Relaxed structures: La2Mo2C3

Biaxial strain was applied to La2Mo2C3 in the (100) plane. Positive strain is tensile. Indices refer to the conventional cell of the ordered crystal (C2/m). The atoms and the rest of the lattice relaxed, so that the only stress is the imposed one.

La2Mo2C3 (C2/m), relaxed in optB88-vdW (SIESTA):
{"group": "C2/m", "cell": {"a": 12.445, "b": 3.5, "c": 6.006, "beta": 116.63}, "sites": [["C", "2a", 0, 0, 0], ["C", "4i", 0.2477, 0.5, 0.2786], ["La", "4i", 0.103, 0.5, 0.8054], ["Mo", "4i", 0.1621, 0, 0.3195]]}

La2Mo2C3 (C2/m), -1.5% biaxial strain in the (100) plane, relaxed in r2SCAN (VASP):
{"group": "C2/m", "cell": {"a": 12.56, "b": 3.43, "c": 5.916, "beta": 116.73}, "sites": [["C", "2a", 0, 0, 0], ["C", "4i", 0.2465, 0.5, 0.2766], ["La", "4i", 0.1031, 0.5, 0.8003], ["Mo", "4i", 0.1612, 0, 0.3185]]}

La2Mo2C3 (C2/m), -1.5% biaxial strain in the (100) plane, relaxed in PBEsol (VASP):
{"group": "C2/m", "cell": {"a": 12.487, "b": 3.374, "c": 5.844, "beta": 116.65}, "sites": [["C", "2a", 0, 0, 0], ["C", "4i", 0.2477, 0.5, 0.2741], ["La", "4i", 0.1029, 0.5, 0.7977], ["Mo", "4i", 0.1611, 0, 0.3182]]}

La2Mo2C3 (C2/m), -1.5% biaxial strain in the (100) plane, relaxed in optB88-vdW (SIESTA):
{"group": "C2/m", "cell": {"a": 12.558, "b": 3.447, "c": 5.917, "beta": 116.22}, "sites": [["C", "2a", 0, 0, 0], ["C", "4i", 0.2468, 0.5, 0.275], ["La", "4i", 0.1031, 0.5, 0.8006], ["Mo", "4i", 0.1608, 0, 0.3197]]}

La2Mo2C3 (C2/m), +1.5% biaxial strain in the (100) plane, relaxed in r2SCAN (VASP):
{"group": "C2/m", "cell": {"a": 12.346, "b": 3.534, "c": 6.096, "beta": 117.66}, "sites": [["C", "2a", 0, 0, 0], ["C", "4i", 0.2488, 0.5, 0.2841], ["La", "4i", 0.1029, 0.5, 0.8106], ["Mo", "4i", 0.1641, 0, 0.3178]]}

La2Mo2C3 (C2/m), +1.5% biaxial strain in the (100) plane, relaxed in PBEsol (VASP):
{"group": "C2/m", "cell": {"a": 12.255, "b": 3.477, "c": 6.022, "beta": 117.43}, "sites": [["C", "2a", 0, 0, 0], ["C", "4i", 0.2493, 0.5, 0.2815], ["La", "4i", 0.1028, 0.5, 0.808], ["Mo", "4i", 0.1636, 0, 0.3183]]}

La2Mo2C3 (C2/m), +1.5% biaxial strain in the (100) plane, relaxed in optB88-vdW (SIESTA):
{"group": "C2/m", "cell": {"a": 12.337, "b": 3.552, "c": 6.098, "beta": 117.14}, "sites": [["C", "2a", 0, 0, 0], ["C", "4i", 0.2489, 0.5, 0.2825], ["La", "4i", 0.1026, 0.5, 0.8099], ["Mo", "4i", 0.1637, 0, 0.3191]]}

La2Mo2C3 (C2/m), +3% biaxial strain in the (100) plane, relaxed in r2SCAN (VASP):
{"group": "C2/m", "cell": {"a": 12.247, "b": 3.586, "c": 6.186, "beta": 118.35}, "sites": [["C", "2a", 0, 0, 0], ["C", "4i", 0.249, 0, 0.7114], ["La", "4i", 0.1023, 0.5, 0.8158], ["Mo", "4i", 0.1664, 0, 0.3167]]}

La2Mo2C3 (C2/m), +3% biaxial strain in the (100) plane, relaxed in PBEsol (VASP):
{"group": "C2/m", "cell": {"a": 12.145, "b": 3.528, "c": 6.111, "beta": 117.99}, "sites": [["C", "2a", 0, 0, 0], ["C", "4i", 0.2491, 0, 0.7144], ["La", "4i", 0.1022, 0.5, 0.813], ["Mo", "4i", 0.1654, 0, 0.3177]]}

La2Mo2C3 (C2/m), +3% biaxial strain in the (100) plane, relaxed in optB88-vdW (SIESTA):
{"group": "C2/m", "cell": {"a": 12.23, "b": 3.604, "c": 6.188, "beta": 117.79}, "sites": [["C", "2a", 0, 0, 0], ["C", "4i", 0.2492, 0, 0.7132], ["La", "4i", 0.1018, 0.5, 0.8147], ["Mo", "4i", 0.1658, 0, 0.3182]]}

La2Mo2C3 (C2/m), +3% biaxial strain in the (100) plane, other dimensions held, relaxed in r2SCAN (VASP):
{"group": "C2/m", "cell": {"a": 12.531, "b": 3.586, "c": 6.186, "beta": 117.82}, "sites": [["C", "2a", 0, 0, 0], ["C", "4i", 0.2482, 0.5, 0.2878], ["La", "4i", 0.1041, 0.5, 0.8172], ["Mo", "4i", 0.1649, 0, 0.3177]]}

La2Mo2C3 (C2/m), +3% biaxial strain in the (100) plane, other dimensions held, relaxed in PBEsol (VASP):
{"group": "C2/m", "cell": {"a": 12.447, "b": 3.528, "c": 6.111, "beta": 117.69}, "sites": [["C", "2a", 0, 0, 0], ["C", "4i", 0.2489, 0.5, 0.2851], ["La", "4i", 0.104, 0.5, 0.8142], ["Mo", "4i", 0.1645, 0, 0.318]]}

La2Mo2C3 (C2/m), +3% biaxial strain in the (100) plane, other dimensions held, relaxed in optB88-vdW (SIESTA):
{"group": "C2/m", "cell": {"a": 12.523, "b": 3.604, "c": 6.188, "beta": 117.33}, "sites": [["C", "2a", 0, 0, 0], ["C", "4i", 0.2483, 0.5, 0.2863], ["La", "4i", 0.1036, 0.5, 0.8158], ["Mo", "4i", 0.1645, 0, 0.3187]]}
